Relaxed structures from a DFT study of gaseous InF3(OMe2); name: (dimethyl ether)trifluoroindium

They can include metastable forms and fragments. An ion may have rearranged or come apart. Learned potentials proposed many of the starting structures.

The neutral form of InF3(OMe2) (2 C, 3 F, 6 H, 1 In and 1 O atoms, singlet), relaxed in ωB97X-D3(BJ):
13
pbc="F F F"
In -0.226 1.352 -1.373
F -1.663 0.681 -2.493
F 1.579 0.805 -1.87
F -0.392 2.972 -0.312
C -0.295 -1.468 -0.126
O -0.385 -0.094 0.285
C 0.415 0.225 1.435
H -0.96 -1.587 -0.991
H 0.742 -1.711 -0.408
H -0.632 -2.114 0.699
H 0.272 1.295 1.636
H 0.069 -0.372 2.292
H 1.477 0.017 1.226

The cation of InF3(OMe2) (2 C, 3 F, 6 H, 1 In and 1 O atoms, charge +1, doublet), relaxed in ωB97X-D3(BJ):
13
pbc="F F F"
In 2.321 -1.791 0.571
F 2.141 0.141 0.71
F 3.812 -2.907 0.894
F 0.514 -2.208 -0.01
C -1.682 -0.189 -0.561
O -0.822 0.858 -0.931
C -0.323 1.742 0.035
H -0.992 -1.061 -0.39
H -2.246 0.042 0.354
H -2.3 -0.428 -1.441
H -0.987 1.823 0.908
H 0.664 1.287 0.334
H -0.1 2.692 -0.474

The anion of InF3(OMe2) (2 C, 3 F, 6 H, 1 In and 1 O atoms, charge -1, doublet), relaxed in ωB97X-D3(BJ):
13
pbc="F F F"
In 1.687 -1.658 1.468
F -0.015 -0.949 2.305
F 2.887 -0.046 1.25
F 1.162 -2.196 -0.412
C -1.575 -0.144 -0.668
O -1.046 1.139 -0.956
C 0.254 1.289 -0.408
H -2.579 -0.192 -1.118
H -0.937 -0.945 -1.086
H -1.645 -0.314 0.422
H 0.248 1.163 0.689
H 0.958 0.55 -0.831
H 0.601 2.304 -0.656
